Relaxed crystal structures

BaCa(NO3)4 (I-4), relaxed in r2SCAN:
{"group": "I-4", "cell": {"a": 8.099, "c": 7.32}, "sites": [["Ca", "2a", 0, 0, 0], ["Ba", "2c", 0, 0.5, 0.25], ["N", "8g", 0.3242, 0.2556, 0.1418], ["O", "8g", 0.1758, 0.2165, 0.1104], ["O", "8g", 0.3478, 0.3802, 0.2397], ["O", "8g", 0.4396, 0.1756, 0.0778]]}

BaCa(OCN)4 (I-4), relaxed in r2SCAN:
{"group": "I-4", "cell": {"a": 8.078, "c": 7.319}, "sites": [["Ca", "2a", 0, 0, 0], ["Ba", "2c", 0, 0.5, 0.25], ["N", "8g", 0.131, 0.1673, 0.2157], ["C", "8g", 0.2288, 0.1134, 0.323], ["O", "8g", 0.3278, 0.0611, 0.4292]]}

Ca(OCN)2 (Fdd2), relaxed in r2SCAN:
{"group": "Fdd2", "cell": {"a": 11.147, "b": 10.958, "c": 5.886}, "sites": [["Ca", "8a", 0, 0, 0], ["C", "16b", 0.1275, -0.0073, 0.4825], ["N", "16b", 0.1364, 0.0607, 0.3276], ["O", "16b", 0.1139, 0.9231, 0.6406]]}

BaCaO2 (P63mc), relaxed in r2SCAN:
{"group": "P6_3mc", "cell": {"a": 3.855, "c": 12.489}, "sites": [["Ba", "2b", "1/3", "2/3", 0.348], ["Ca", "2a", 0, 0, 0.0833], ["O", "2b", "1/3", "2/3", 0.0188], ["O", "2a", 0, 0, 0.2573]]}

Ba5CaO6 (P-3m1), relaxed in r2SCAN:
{"group": "P-3m1", "cell": {"a": 3.824, "c": 18.904}, "sites": [["Ca", "1a", 0, 0, 0], ["O", "2d", "1/3", "2/3", 0.0685], ["Ba", "2d", "1/3", "2/3", 0.8457], ["O", "2c", 0, 0, 0.2407], ["Ba", "2d", "1/3", "2/3", 0.3271], ["O", "2d", "1/3", "2/3", 0.5864], ["Ba", "1b", 0, 0, 0.5]]}
